Relaxed structures: Mn2Rh3Sb

Films of Mn2Rh3Sb with (10-10) faces were cut to different thicknesses. Each has the bulk's composition, and bare surfaces. Indices refer to the conventional cell of the ordered crystal (P-3m1). The in-plane lattice was held at the bulk's, and all atoms relaxed.

The (10-10) surface of Mn2Rh3Sb (P-3m1), 3.8 Å film, spin-polarized, relaxed in PBEsol:
6
Lattice="4.3409 0 0 0 5.3587 0 0 0 15.5062" pbc="T T F"
Mn 0 0.836 6.51
Rh 0 3.674 6.712
Rh 2.17 0 7.753
Sb 2.17 2.679 7.753
Rh 0 1.685 8.794
Mn 0 4.523 8.996

The (10-10) surface of Mn2Rh3Sb (P-3m1), 7.5 Å film, spin-polarized, relaxed in PBEsol:
12
Lattice="4.3409 0 0 0 5.3587 0 0 0 19.2655" pbc="T T F"
Mn 0 0.96 6.61
Rh 0 3.789 6.792
Sb 2.17 2.714 7.582
Rh 2.17 0.097 7.819
Rh 0 1.792 9.107
Mn 0 4.534 9.06
Mn 2.17 0.825 10.205
Rh 2.17 3.567 10.159
Rh 0 5.262 11.447
Sb 0 2.645 11.684
Rh 2.17 1.57 12.473
Mn 2.17 4.398 12.656

The (10-10) surface of Mn2Rh3Sb (P-3m1), 15.0 Å film, spin-polarized, relaxed in PBEsol:
24
Lattice="4.3409 0 0 0 5.3587 0 0 0 26.7841" pbc="T T F"
Mn 0 0.946 6.578
Rh 0 3.769 6.786
Sb 2.17 2.731 7.595
Rh 2.17 0.112 7.815
Rh 0 1.786 9.061
Mn 0 4.556 9.058
Mn 2.17 0.852 10.245
Rh 2.17 3.58 10.236
Rh 0 0.022 11.536
Sb 0 2.701 11.514
Mn 2.17 4.516 12.748
Rh 2.17 1.761 12.773
Mn 0 0.843 14.036
Rh 0 3.597 14.011
Rh 2.17 5.337 15.248
Sb 2.17 2.658 15.27
Rh 0 1.779 16.548
Mn 0 4.506 16.539
Mn 2.17 0.802 17.726
Rh 2.17 3.572 17.723
Rh 0 5.247 18.969
Sb 0 2.627 19.189
Rh 2.17 1.589 19.998
Mn 2.17 4.413 20.206
